Relaxed point defects in MgHgZn2S4 (I-42m)

Each is one defect in a periodic cell, named by the atoms that it adds and removes. Nearby atoms may have rearranged, and its site needn't be the most stable one. Unless it was free, the lattice is the bulk crystal's, which may come from another functional.

One interstitial H atom (HHg6Mg6S24Zn12, charge +1), loosely relaxed in r2SCAN:
49
Lattice="2.7721 -8.3163 -5.6687 2.7721 8.3163 -5.6687 8.3163 -2.7721 5.6687" pbc="T T T"
Zn 5.545 -2.724 -8.545
Zn 8.392 -0.132 -8.335
Zn 5.416 2.839 -8.339
S 4.042 -4.054 -7.265
S 6.966 -1.498 -7.129
S 4.065 1.412 -7.126
Hg 5.924 -5.155 -6.133
Mg 8.363 -2.772 -5.598
Hg 5.558 0.006 -5.609
Hg 11.094 -0.009 -5.609
Hg 5.547 5.549 -5.625
H 4.904 -6.203 -4.36
S 6.96 -4.135 -4.11
S 12.548 -4.042 -4.125
S 4.089 -1.45 -4.125
S 9.66 -1.436 -4.075
S 7.024 1.434 -4.122
S 4.108 4.101 -4.098
S 3.992 -7.104 -3.897
Zn 2.741 -0.021 -2.853
Zn 5.607 2.771 -2.859
Zn 8.325 -5.6 -2.833
Zn 5.498 -2.766 -2.817
Zn 11.076 -2.782 -2.787
Zn 8.319 -0.001 -2.792
Zn 11.077 2.778 -2.805
Zn 8.316 5.531 -2.814
S 4.262 1.278 -1.586
S 9.736 -9.736 -1.529
S 6.889 -6.893 -1.508
S 4.206 -4.215 -1.503
S 9.728 -4.237 -1.541
S 6.867 -1.358 -1.54
S 1.349 -1.341 -1.521
S 9.759 1.337 -1.511
S 6.873 4.214 -1.511
Mg 5.565 -5.541 0.015
Mg 11.059 -5.535 0.022
Hg 8.301 -2.793 0.009
Mg 5.567 -0.025 0.018
Mg 11.063 0.01 0.046
Hg 8.346 2.797 0.015
S 6.889 1.336 1.521
S 9.754 -6.871 1.576
S 6.876 -4.214 1.566
S 4.221 -1.332 1.566
S 9.738 -1.347 1.553
Zn 8.284 -0.031 2.809
Mg 8.306 -2.771 5.608

One interstitial H atom (HHg6Mg6S24Zn12, atomic moments summing to 0.6 μB), loosely relaxed in r2SCAN:
49
Lattice="2.7721 -8.3163 -5.6687 2.7721 8.3163 -5.6687 8.3163 -2.7721 5.6687" pbc="T T T"
Zn 5.548 -2.72 -8.54
Zn 8.38 -0.115 -8.333
Zn 5.445 2.81 -8.329
S 4.044 -4.011 -7.336
S 6.981 -1.511 -7.116
S 4.049 1.418 -7.097
Hg 5.688 -5.393 -5.884
Mg 2.8 -2.807 -5.657
Mg 8.377 -2.792 -5.605
Hg 5.561 -0.013 -5.605
Hg 11.11 0.002 -5.606
H 4.719 -6.378 -4.526
S 12.5 -4.072 -4.143
S 4.105 -1.473 -4.122
S 9.679 -1.427 -4.084
S 7.045 1.441 -4.145
S 4.112 4.131 -4.13
S 7.068 -4.048 -4.036
S 3.875 -7.229 -3.791
Zn 2.787 0.007 -2.863
Zn 5.604 2.797 -2.887
Zn 8.346 -5.543 -2.811
Zn 5.569 -2.755 -2.819
Zn 11.08 -2.783 -2.781
Zn 8.329 0.006 -2.8
S 4.315 1.295 -1.675
S 9.762 -9.721 -1.53
S 6.91 -6.887 -1.51
S 4.228 -4.2 -1.512
S 9.769 -4.229 -1.489
S 1.356 -1.307 -1.529
S 6.88 -1.313 -1.51
S 9.764 1.355 -1.517
S 6.895 4.229 -1.543
Mg 5.583 -5.534 0
Hg 2.784 -2.753 0.018
Hg 8.319 -2.769 -0.014
Mg 5.515 0.024 -0.014
Hg 8.294 2.769 0.021
Mg 11.057 5.533 -0.028
Mg 11.049 0.026 0.055
S 6.89 -4.199 1.55
S 6.843 1.335 1.519
S 9.779 -6.873 1.593
S 4.22 -1.316 1.561
S 9.736 -1.334 1.556
Zn 5.569 -2.76 2.843
Zn 8.298 0.018 2.802
Zn 8.319 -5.519 2.859

One interstitial H atom (HHg16Mg16S64Zn32, charge -1), relaxed in r2SCAN:
129
Lattice="11.0884 11.0884 0 -11.0884 11.0884 0 0 11.0884 11.3375" pbc="T T T"
Mg -11.072 11.093 0.001
Hg -8.293 13.852 0.008
Mg 5.552 16.628 0.007
Hg 2.795 19.379 0.005
Mg -0.2 16.795 0.189
H -1.377 17.875 1.278
S -1.323 4.217 1.536
S -4.208 6.879 1.547
S 1.342 6.872 1.537
S -6.867 9.767 1.546
S -1.322 9.75 1.535
S 4.229 9.752 1.532
S -9.745 12.428 1.544
S 1.386 12.374 1.53
S 6.889 12.417 1.546
S -1.273 15.056 1.527
S -6.872 15.298 1.541
S 4.231 15.28 1.533
S -4.293 18.011 1.497
S -1.319 20.882 1.54
S -4.234 12.389 1.556
S 1.436 17.97 1.595
Zn -2.312 17.012 2.37
Zn -2.761 5.546 2.837
Zn -5.54 8.326 2.841
Zn 0.015 8.313 2.833
Zn -8.288 11.114 2.849
Zn -2.763 11.084 2.835
Zn 2.808 11.068 2.831
Zn -11.078 13.865 2.838
Zn 5.553 13.851 2.832
Zn -8.29 16.643 2.842
Zn 0.018 19.398 2.816
Zn -2.749 22.184 2.844
Zn 0.057 13.751 2.869
Zn -5.479 13.911 2.871
Zn 2.831 16.609 2.858
Zn -5.561 19.388 2.852
S -3.986 15.258 4.012
S -1.428 6.985 4.132
S -4.095 9.647 4.136
S 1.466 9.634 4.127
S 4.127 12.516 4.14
S -6.961 12.565 4.135
S -9.635 15.196 4.126
S 1.474 15.161 4.135
S 6.997 15.189 4.126
S -4.092 20.733 4.126
S 1.469 20.766 4.128
S -1.421 23.625 4.145
S -1.428 12.481 4.165
S -6.967 18.05 4.165
S -1.358 18.121 4.214
S 4.132 18.078 4.154
Mg -2.785 13.901 5.61
Hg -5.448 16.489 5.59
Mg -2.762 8.317 5.669
Hg 0.021 11.049 5.681
Hg -5.538 11.096 5.67
Mg 2.794 13.843 5.68
Mg -8.302 13.877 5.681
Hg 0.023 16.581 5.678
Hg 5.557 16.618 5.678
Mg -8.293 19.393 5.673
Mg -2.779 19.401 5.682
Mg 2.777 19.417 5.667
Hg -5.526 22.146 5.674
Hg 0.038 22.177 5.687
Mg -2.767 24.944 5.67
Hg 0.014 27.707 5.676
S -1.449 9.658 7.209
S 1.45 12.521 7.213
S -4.102 12.571 7.186
S -6.989 15.225 7.218
S -1.444 15.178 7.211
S 4.113 15.187 7.217
S -4.116 18.049 7.192
S -9.64 18.081 7.2
S 1.458 18.071 7.203
S 6.977 18.086 7.197
S -6.977 20.731 7.221
S -1.427 20.734 7.207
S 4.099 20.757 7.209
S -4.094 23.611 7.208
S 1.445 23.659 7.233
S -1.442 26.277 7.202
Zn 0.003 8.32 8.488
Zn -2.784 11.118 8.481
Zn -5.556 13.876 8.496
Zn 0.007 13.859 8.499
Zn -2.772 16.635 8.491
Zn 2.779 16.636 8.502
Zn 8.311 16.637 8.48
Zn -5.528 19.382 8.493
Zn 0.019 19.401 8.496
Zn 5.55 19.427 8.499
Zn -8.314 22.169 8.512
Zn -2.752 22.168 8.496
Zn 2.782 22.203 8.511
Zn -5.53 24.945 8.505
Zn 0.016 25.005 8.549
Zn 2.74 27.716 8.534
S -1.362 29.084 9.711
S -1.319 12.419 9.792
S -4.203 15.305 9.802
S 1.345 15.297 9.798
S -6.86 17.955 9.795
S -1.314 17.957 9.788
S 4.224 17.968 9.78
S -9.743 20.835 9.806
S -4.2 20.836 9.791
S 1.347 20.845 9.794
S 6.86 20.894 9.773
S -6.863 23.503 9.796
S -1.304 23.491 9.775
S 4.199 23.55 9.813
S -4.197 26.381 9.798
S 1.243 26.505 9.878
Mg 0.014 16.629 11.334
Mg 5.537 16.623 11.327
Hg -2.759 19.387 11.331
Hg 2.79 19.396 11.332
Hg 8.306 19.431 11.313
Mg -5.538 22.162 11.334
Mg 0.013 22.171 11.335
Mg 5.537 22.2 11.335
Hg -2.805 24.866 11.315
Hg 8.322 24.936 11.333
Hg 2.692 25.017 11.305

One interstitial Cu atom (CuHg6Mg6S24Zn12, charge +3, atomic moments summing to 1.5 μB), relaxed in r2SCAN:
49
Lattice="2.7721 -8.3163 -5.6687 2.7721 8.3163 -5.6687 8.3163 -2.7721 5.6687" pbc="T T T"
Zn 5.677 -2.794 -8.486
Zn 8.316 -0.023 -8.508
Zn 5.535 2.771 -8.477
S 4.105 -4.105 -7.198
S 6.989 -1.424 -7.195
S 4.14 1.422 -7.18
Mg 8.308 -2.77 -5.66
Mg 8.3 2.749 -5.655
Mg 2.808 2.762 -5.656
Hg 5.567 -0.003 -5.62
Hg 5.691 -5.756 -5.494
Mg 2.801 -2.789 -5.521
S 4.055 -7.02 -4.105
S 6.979 -4.102 -4.116
S 12.5 -4.139 -4.119
S 9.662 -1.45 -4.146
S 4.152 -1.441 -4.077
S 6.992 1.426 -4.103
S 4.143 4.114 -4.149
Cu 11.143 -5.552 -2.89
Zn 8.334 -0.021 -2.866
Zn 5.562 2.779 -2.855
Zn 8.219 -5.561 -2.808
Zn 5.538 -2.804 -2.793
Zn 11.081 -2.66 -2.797
Zn 2.795 -0.044 -2.804
Zn 11.101 2.756 -2.826
S 6.925 -1.365 -1.556
S 4.225 1.347 -1.56
S 9.793 1.271 -1.565
S 6.848 4.26 -1.581
S 9.734 -9.772 -1.536
S 6.858 -6.912 -1.532
S 9.793 -4.266 -1.531
S 4.204 -4.227 -1.528
S 1.337 -1.357 -1.539
Hg 8.341 2.791 -0.283
Hg 8.327 -8.305 0.008
Hg 2.815 -2.741 0.005
Mg 5.579 -0.004 -0.044
Hg 8.183 -2.653 0.166
S 4.246 -1.3 1.521
S 9.737 -6.914 1.565
S 6.873 -4.251 1.558
S 9.812 -1.357 1.557
S 6.934 1.361 1.551
Zn 5.546 -2.759 2.805
Zn 8.34 -0.122 2.857
Mg 8.321 -2.783 5.636

One interstitial Cu atom (CuHg6Mg6S24Zn12, charge -1), relaxed in r2SCAN:
49
Lattice="2.7721 -8.3163 -5.6687 2.7721 8.3163 -5.6687 8.3163 -2.7721 5.6687" pbc="T T T"
Zn 8.33 -0.05 -8.488
Zn 5.532 2.725 -8.486
Zn 5.69 -2.853 -8.297
S 4.158 -4.182 -7.121
S 7.134 -1.486 -7.074
S 4.105 1.529 -7.064
Hg 5.56 -0.048 -5.766
Mg 2.794 -2.804 -5.665
Hg 5.519 -5.707 -5.576
Mg 8.375 -2.966 -5.63
Hg 11.102 -0.071 -5.615
Mg 8.3 2.738 -5.647
S 9.676 -1.592 -4.152
S 4.127 -1.469 -4.157
S 6.955 1.381 -4.163
S 4.037 4.149 -4.188
S 4.036 -7.105 -4.113
S 6.957 -4.188 -4.086
Cu 11.207 -5.379 -4.025
S 12.736 -3.932 -3.547
Zn 5.453 2.728 -2.958
Zn 8.269 -0.129 -2.946
Zn 2.791 -0.049 -2.852
Zn 8.284 -5.601 -2.772
Zn 5.505 -2.827 -2.835
Zn 11.093 2.684 -2.806
Zn 8.27 5.525 -2.821
Zn 11.04 -2.676 -2.612
S 9.783 1.05 -1.748
S 6.656 4.211 -1.741
S 1.381 -1.356 -1.565
S 6.845 -1.379 -1.566
S 4.195 1.319 -1.572
S 9.761 -9.747 -1.541
S 6.862 -6.931 -1.488
S 4.199 -4.251 -1.522
S 9.706 -4.236 -1.46
Hg 9.137 3.539 -0.817
Mg 5.635 0.088 -0.061
Hg 2.817 -2.722 0.028
Mg 10.973 0.052 0.028
Mg 10.937 5.346 0.019
Hg 8.26 -2.756 0.057
S 9.795 -6.916 1.524
S 6.872 -4.247 1.541
S 4.29 -1.253 1.496
S 9.74 -1.343 1.575
S 6.935 1.395 1.56
Zn 8.313 -0.003 2.884

One interstitial Cu atom (CuHg6Mg6S24Zn12, charge +2, atomic moments summing to 0.8 μB), loosely relaxed in r2SCAN:
49
Lattice="2.7721 -8.3163 -5.6687 2.7721 8.3163 -5.6687 8.3163 -2.7721 5.6687" pbc="T T T"
Zn 5.677 -2.768 -8.488
Zn 5.534 2.778 -8.486
S 4.079 -4.073 -7.225
S 7 -1.409 -7.192
S 4.128 1.442 -7.179
Mg 8.314 -2.752 -5.668
Mg 2.801 2.777 -5.661
Mg 8.292 2.761 -5.677
Hg 5.565 0.011 -5.642
Hg 5.649 -5.724 -5.525
Mg 2.78 -2.774 -5.545
S 4.053 -7.011 -4.123
S 6.963 -4.084 -4.141
S 12.521 -4.119 -4.116
S 4.125 -1.416 -4.101
S 9.655 -1.437 -4.144
S 6.993 1.444 -4.111
S 4.127 4.119 -4.149
Cu 11.086 -5.551 -2.978
Zn 8.334 0.004 -2.87
Zn 5.557 2.792 -2.868
Zn 5.55 -8.328 -2.849
Zn 8.189 -5.541 -2.811
Zn 5.508 -2.788 -2.821
Zn 11.094 -2.652 -2.815
Zn 2.758 -0.031 -2.816
S 9.787 -4.253 -1.555
S 6.9 -1.346 -1.578
S 9.793 1.292 -1.563
S 4.202 1.361 -1.577
S 6.844 4.264 -1.578
S 9.731 -9.767 -1.536
S 6.85 -6.897 -1.533
S 4.203 -4.218 -1.541
S 1.328 -1.346 -1.539
Hg 8.328 2.793 -0.266
Mg 5.536 -0.006 -0.058
Hg 8.323 -8.293 -0.001
Hg 2.81 -2.747 -0.006
Hg 8.148 -2.65 0.143
S 6.863 -4.25 1.546
S 4.235 -1.303 1.515
S 9.782 -1.343 1.535
S 6.877 1.353 1.528
S 9.742 -6.9 1.557
Zn 8.335 -5.549 2.834
Zn 5.542 -2.751 2.803
Zn 8.312 -0.106 2.85
Mg 8.315 -2.78 5.627

One interstitial Cu atom (CuHg16Mg16S64Zn32, charge +1), relaxed in r2SCAN:
129
Lattice="11.0884 11.0884 0 -11.0884 11.0884 0 0 11.0884 11.3375" pbc="T T T"
Mg -5.545 5.546 0
Mg -0.014 5.548 0.002
Hg -2.773 8.303 0.015
Mg -5.543 11.075 0.002
Mg 0 11.091 0.002
Mg 5.542 11.104 0.001
Hg 2.773 13.851 0.014
Mg 0.014 16.63 0.001
Mg 0 22.178 0.01
S -1.342 4.217 1.534
S -4.219 6.875 1.544
S 1.308 6.898 1.525
S -6.879 9.752 1.535
S -1.332 9.764 1.539
S 4.189 9.78 1.518
S -4.199 12.403 1.526
S 1.325 12.419 1.546
S 6.87 12.428 1.541
S -6.88 15.305 1.546
S -1.317 15.284 1.518
S 4.212 15.307 1.537
S -4.215 17.968 1.549
S 1.333 17.964 1.542
S -9.764 12.42 1.566
S -1.333 20.85 1.559
Zn 2.674 5.544 2.822
Zn -0.011 8.33 2.839
Zn 5.543 8.419 2.818
Zn -2.763 11.085 2.842
Zn 2.766 11.099 2.841
Zn 8.311 11.11 2.838
Zn -5.555 13.766 2.82
Zn 0.004 13.856 2.841
Zn 5.542 13.87 2.836
Zn 11.066 13.872 2.836
Zn -2.674 16.638 2.821
Zn 2.779 16.636 2.837
Zn 8.312 16.635 2.837
Zn 0.014 19.401 2.837
Zn 5.54 19.402 2.836
Zn 2.778 22.16 2.838
Cu -5.542 16.643 3.089
S -1.441 6.99 4.129
S -4.099 9.646 4.124
S 1.447 9.646 4.133
S -6.986 12.509 4.144
S -1.443 12.536 4.139
S 4.104 12.534 4.129
S -9.668 15.191 4.139
S -4.08 15.167 4.109
S 1.446 15.191 4.124
S 6.988 15.192 4.131
S -7.008 18.1 4.115
S -1.418 18.076 4.144
S 4.104 18.076 4.136
S 1.44 20.739 4.13
S -4.1 20.759 4.138
S -1.437 23.618 4.134
Mg -2.772 8.317 5.669
Mg 2.755 8.336 5.703
Hg -0.001 11.077 5.67
Hg 5.533 11.104 5.68
Mg -2.755 13.845 5.704
Mg 2.772 13.862 5.669
Mg 8.316 13.862 5.67
Hg 0.026 16.611 5.681
Hg 5.543 16.621 5.667
Hg 11.06 16.633 5.68
Mg -2.759 19.421 5.654
Mg 2.771 19.406 5.67
Hg 5.554 22.138 5.681
Hg 0 22.167 5.674
Mg 2.758 24.937 5.655
Hg -5.536 16.62 5.865
S -1.445 9.648 7.216
S -4.115 12.53 7.212
S 1.439 12.533 7.209
S -7.018 15.163 7.231
S -1.442 15.201 7.22
S 4.098 15.193 7.21
S -9.653 18.069 7.211
S -4.075 18.108 7.226
S 1.437 18.08 7.21
S 6.981 18.077 7.203
S -6.981 20.74 7.218
S -1.442 20.74 7.21
S 4.095 20.737 7.217
S -4.103 23.621 7.21
S 1.435 23.618 7.204
S -1.446 26.278 7.217
Zn 0.004 8.321 8.503
Zn -2.773 11.094 8.502
Zn 2.767 11.09 8.501
Zn -0.001 13.861 8.503
Zn 5.548 13.87 8.493
Zn -2.757 16.636 8.526
Zn 2.774 16.641 8.493
Zn 8.305 16.633 8.492
Zn -5.543 19.426 8.527
Zn 0.001 19.413 8.504
Zn 5.541 19.401 8.494
Zn -2.771 22.18 8.503
Zn 2.766 22.181 8.503
Zn 0.002 24.949 8.503
Zn 5.549 24.938 8.526
Zn 2.755 27.727 8.523
S -1.326 12.418 9.799
S -4.212 15.307 9.795
S 1.327 15.32 9.795
S -6.87 17.964 9.789
S -1.326 17.975 9.802
S 4.212 17.968 9.791
S -9.758 20.851 9.805
S -4.201 20.85 9.807
S 1.329 20.853 9.799
S 6.86 20.855 9.794
S -6.856 23.504 9.789
S -1.325 23.506 9.793
S 4.207 23.508 9.801
S -4.209 26.39 9.796
S 1.333 26.383 9.805
S -1.323 29.036 9.788
Hg 2.685 13.763 11.262
Mg 5.544 16.634 11.31
Hg 2.767 19.397 11.32
Hg 8.4 19.48 11.261
Hg -2.772 24.934 11.32
Hg 8.314 24.939 11.335
Hg 2.772 30.479 11.335

One interstitial B atom (BHg6Mg6S24Zn12, charge +3), loosely relaxed in r2SCAN:
49
Lattice="2.7721 -8.3163 -5.6687 2.7721 8.3163 -5.6687 8.3163 -2.7721 5.6687" pbc="T T T"
Zn 5.569 -2.37 -8.516
S 4.244 -4.258 -7.435
S 4.126 1.446 -7.273
S 7.01 -1.334 -7.153
Mg 8.326 -2.754 -5.696
Hg 5.511 0.09 -5.655
Hg 10.951 0.053 -5.676
Mg 8.271 2.781 -5.672
Hg 5.767 -5.732 -5.44
S 4.053 -6.971 -4.158
S 12.476 -4.024 -4.203
S 4.087 -1.411 -4.17
S 6.987 -4.033 -4.134
S 9.599 -1.41 -4.146
S 6.955 1.469 -4.128
S 3.818 3.987 -3.897
B 2.334 3.22 -3.155
Zn 2.745 -5.506 -2.889
Zn 8.3 -5.506 -2.865
Zn 5.513 -2.739 -2.875
Zn 11.073 -2.678 -2.905
Zn 8.3 0.024 -2.877
Zn 8.243 5.502 -2.861
Zn 5.505 -8.232 -2.828
Zn 2.82 -0.06 -2.78
Zn 5.629 2.643 -2.675
S 6.854 -6.801 -1.578
S 4.193 -4.207 -1.58
S 9.848 -4.225 -1.617
S 1.254 -1.309 -1.614
S 6.868 -1.309 -1.566
S 9.734 1.376 -1.615
S 9.605 -9.785 -1.522
S 4.241 1.235 -1.474
S 6.849 4.198 -1.539
Hg 8.057 -3.09 -0.343
Hg 3.024 -2.455 -0.306
Mg 11.095 0.027 -0.211
Mg 11.047 -5.492 0.026
Hg 8.357 2.775 -0.047
Mg 5.582 -0.073 0.071
S 9.75 -6.885 1.461
S 6.869 -4.183 1.513
S 6.835 1.406 1.485
S 4.138 -1.34 1.571
S 9.875 -1.027 1.742
Zn 8.315 -5.574 2.736
Zn 7.929 -0.012 2.854
Mg 8.29 -2.718 5.61

One interstitial B atom (BHg6Mg6S24Zn12, charge +1), relaxed in r2SCAN:
49
Lattice="2.7721 -8.3163 -5.6687 2.7721 8.3163 -5.6687 8.3163 -2.7721 5.6687" pbc="T T T"
Zn 5.607 -2.851 -8.487
S 4.185 -4.168 -7.192
S 7.022 -1.459 -7.235
S 4.149 1.406 -7.231
Mg 2.824 -2.826 -5.709
Mg 8.358 -2.758 -5.695
Hg 5.575 -0.037 -5.688
Mg 2.835 2.727 -5.681
Mg 8.35 2.729 -5.655
Hg 5.587 -5.597 -5.639
Hg 5.606 5.505 -5.636
S 6.909 -3.987 -4.155
S 4.114 -1.464 -4.174
S 9.699 -1.454 -4.165
S 4.146 4.074 -4.152
S 4.173 -6.997 -4.09
S 12.586 -4.142 -4.094
S 7.009 1.402 -4.142
Zn 11.11 -2.768 -2.854
Zn 2.776 -0.093 -2.874
Zn 8.34 -0.035 -2.886
Zn 5.576 2.73 -2.877
Zn 5.599 -8.337 -2.825
Zn 2.825 -5.556 -2.81
Zn 5.489 -2.732 -2.823
Zn 8.054 -5.265 -2.636
S 9.799 -4.242 -1.568
S 6.941 -1.374 -1.558
S 4.158 1.326 -1.64
S 9.819 1.267 -1.586
S 6.895 4.252 -1.635
S 9.84 -9.877 -1.484
S 6.941 -6.915 -1.514
S 4.264 -4.233 -1.516
S 1.385 -1.392 -1.519
Hg 8.714 3.106 -0.358
Mg 5.405 -0.135 -0.226
Hg 8.455 -8.366 0
Hg 8.362 -2.809 0.025
Mg 0.12 -0.049 0.061
S 6.308 1.987 0.905
S 9.84 -6.906 1.528
S 6.934 -4.265 1.536
S 9.854 -1.423 1.504
S 4.295 -1.311 1.533
B 7.283 0.965 1.784
Zn 8.411 -5.588 2.806
Zn 5.631 -2.767 2.778
Zn 8.476 -0.187 2.902

One interstitial B atom (BHg6Mg6S24Zn12, charge -1), loosely relaxed in r2SCAN:
49
Lattice="2.7721 -8.3163 -5.6687 2.7721 8.3163 -5.6687 8.3163 -2.7721 5.6687" pbc="T T T"
Zn 5.565 -2.71 -8.553
S 4.16 1.44 -7.276
S 4.31 -4.108 -7.153
S 7.031 -1.436 -7.227
Mg 2.845 -2.817 -5.734
Mg 8.394 -2.762 -5.719
Hg 5.573 0.017 -5.721
Hg 5.477 5.456 -5.685
Hg 5.633 -5.581 -5.572
Mg 8.224 2.835 -5.561
S 12.553 -4.128 -4.205
S 4.2 -1.502 -4.181
S 9.722 -1.441 -4.194
S 4.062 4.058 -4.159
S 4.161 -7.038 -4.145
S 7.023 -4.007 -4.126
S 6.96 1.416 -4.094
S 8.741 -7.329 -3.618
Zn 2.842 -5.555 -2.886
Zn 11.167 -2.8 -2.928
Zn 8.433 0.019 -2.876
Zn 5.559 2.819 -2.859
Zn 5.619 -8.327 -2.823
Zn 5.601 -2.728 -2.809
Zn 2.914 -0.121 -2.839
Zn 8.07 -5.374 -2.625
S 6.929 4.333 -1.69
S 4.247 -4.202 -1.566
S 9.813 -4.235 -1.58
S 1.391 -1.371 -1.593
S 4.24 1.354 -1.574
S 9.823 1.365 -1.632
S 6.959 -1.296 -1.527
S 6.738 -6.868 -1.334
Hg 8.459 -8.393 -0.134
Mg 5.471 -0.035 -0.075
Mg 11.099 0.012 -0.115
Hg 7.838 2.649 -0.068
Hg 8.389 -2.769 -0.006
Mg 0.037 -0.054 -0.04
S 10.042 -1.522 1.436
S 9.833 -6.901 1.469
S 6.936 -4.189 1.502
S 4.154 -1.434 1.459
B 7.63 1.21 1.47
Zn 8.821 0.05 2.597
Zn 8.378 -5.584 2.762
Zn 5.687 -2.662 2.784
S 7.194 -1.421 4.044

One interstitial B atom (BHg6Mg6S24Zn12, charge -3), loosely relaxed in r2SCAN:
49
Lattice="2.7721 -8.3163 -5.6687 2.7721 8.3163 -5.6687 8.3163 -2.7721 5.6687" pbc="T T T"
S 4.642 -0.964 -9.342
Zn 6.019 -2.718 -8.375
Zn 8.368 -0.028 -8.338
S 4.132 1.663 -6.953
S 7.18 -1.458 -6.89
Mg 2.898 -8.235 -5.62
Hg 5.469 -0.051 -5.601
Mg 8.296 2.811 -5.566
Hg 4.674 -4.887 -5.55
Mg 8.464 -2.934 -5.443
S 4.029 -1.508 -4.162
S 6.97 -4.153 -4.086
S 9.712 -1.323 -4.133
S 6.942 1.402 -4.103
S 4.183 4.087 -4.15
S 4.159 -7.082 -3.902
B 11.605 -5.091 -3.595
Zn 8.237 -5.669 -2.979
Zn 2.73 0.043 -2.877
Zn 2.825 -5.548 -2.796
Zn 5.629 -2.741 -2.841
Zn 8.201 -0.069 -2.766
Zn 5.439 2.614 -2.765
Zn 10.991 2.747 -2.812
Zn 11.196 -2.337 -2.718
Zn 8.185 5.51 -2.732
S 12.244 -6.514 -2.507
S 10.235 -4.43 -2.444
S 9.703 1.251 -1.576
S 6.717 4.144 -1.553
S 9.724 -9.796 -1.451
S 4.263 -4.197 -1.52
S 1.288 -1.351 -1.525
S 6.905 -1.44 -1.462
S 4 1.358 -1.486
S 6.889 -6.826 -1.429
Mg 11.106 -5.584 -0.264
Mg 5.335 -0.153 -0.167
Hg 2.776 -2.785 -0.051
Hg 8.431 -8.191 0.031
Hg 8.853 -3.726 0.032
Hg 8.31 2.833 0.029
Mg 10.887 0.102 0.174
S 9.639 -1.418 1.507
S 6.535 1.024 1.471
S 9.816 -6.826 1.601
S 4.102 -1.398 1.597
S 6.697 -4.236 1.735
Zn 8.123 -0.148 2.622

One interstitial B atom (BHg6Mg6S24Zn12, charge -2, atomic moments summing to 0.6 μB), loosely relaxed in r2SCAN:
49
Lattice="2.7721 -8.3163 -5.6687 2.7721 8.3163 -5.6687 8.3163 -2.7721 5.6687" pbc="T T T"
S 4.604 -1.003 -9.252
Zn 8.361 -0.074 -8.368
Zn 6.007 -2.768 -8.338
S 7.171 -1.468 -6.882
S 4.161 1.712 -6.949
Mg 3.078 -3.088 -5.888
Mg 2.872 -8.332 -5.592
Hg 4.955 -4.992 -5.598
Hg 5.479 -0.024 -5.603
Mg 8.317 2.778 -5.62
Mg 8.511 -2.906 -5.465
S 4.033 -1.525 -4.199
S 4.178 4.096 -4.161
S 6.967 1.434 -4.118
S 7.118 -4.141 -4.001
S 9.712 -1.349 -4.023
S 4.159 -7.114 -3.946
B 11.521 -5.079 -3.422
Zn 5.621 -2.749 -2.915
Zn 2.716 -0.028 -2.893
Zn 8.297 -5.7 -2.848
Zn 2.853 -5.553 -2.837
Zn 5.424 2.611 -2.821
Zn 11.05 2.681 -2.794
Zn 8.292 5.469 -2.823
Zn 8.287 0.082 -2.729
S 12.218 -6.614 -2.595
Zn 11.201 -2.361 -2.621
S 10.233 -4.446 -2.028
S 6.727 4.177 -1.66
S 4.31 -4.208 -1.57
S 6.772 -1.256 -1.575
S 9.759 -9.861 -1.47
S 1.311 -1.386 -1.526
S 3.949 1.389 -1.543
S 6.902 -6.916 -1.414
S 9.633 1.444 -1.424
Hg 8.293 -3.105 -0.318
Hg 2.813 -2.843 -0.083
Mg 5.229 -0.075 -0.133
Hg 8.431 -8.311 0.051
Mg 10.878 0.135 0.157
Hg 7.962 3.14 0.246
S 9.652 -1.513 1.413
S 9.842 -6.846 1.533
S 6.509 1.007 1.502
S 6.848 -4.282 1.619
S 4.122 -1.447 1.578
Zn 8.099 -0.245 2.546

One interstitial B atom (BHg6Mg6S24Zn12, atomic moments summing to 0.7 μB), loosely relaxed in r2SCAN:
49
Lattice="2.7721 -8.3163 -5.6687 2.7721 8.3163 -5.6687 8.3163 -2.7721 5.6687" pbc="T T T"
Zn 5.637 -2.754 -8.492
S 4.207 -4.101 -7.22
S 7.1 -1.477 -7.193
S 4.204 1.392 -7.238
Hg 5.59 -5.538 -5.659
Mg 8.429 -2.861 -5.691
Mg 2.82 -2.798 -5.743
Hg 5.64 -0.048 -5.692
Mg 2.88 2.729 -5.718
Mg 8.287 2.768 -5.62
Hg 5.513 5.48 -5.646
S 8.63 -6.6 -4.49
S 9.717 -1.471 -4.171
S 4.099 -1.433 -4.199
S 4.197 -7.01 -4.136
S 12.678 -4.046 -4.122
S 6.885 -3.938 -4.128
S 7 1.409 -4.103
S 4.135 4.054 -4.107
Zn 2.851 -5.57 -2.856
Zn 11.151 -2.78 -2.872
Zn 2.768 -0.037 -2.916
Zn 8.393 -0.016 -2.883
Zn 5.622 -8.336 -2.829
Zn 5.475 -2.684 -2.829
Zn 5.617 2.772 -2.775
Zn 8.367 5.471 -2.794
Zn 8.011 -5.286 -2.607
S 9.942 1.256 -1.679
S 9.779 -4.226 -1.59
S 1.39 -1.362 -1.565
S 6.925 -1.321 -1.562
S 4.134 1.324 -1.647
S 4.239 -4.205 -1.534
S 7.04 4.092 -1.473
S 6.859 -6.897 -1.435
Mg 5.3 -0.21 -0.202
Mg 0.087 0.025 -0.051
Hg 8.442 -8.381 -0.026
Hg 8.33 -2.78 -0.003
Hg 8.679 2.521 0.122
S 9.845 -1.389 1.448
S 9.864 -6.908 1.484
S 6.929 -4.241 1.519
B 7.49 1.265 1.484
S 4.229 -1.434 1.565
Zn 8.432 -5.556 2.751
Zn 8.487 -0.002 2.751
S 7.08 -1.436 4.057
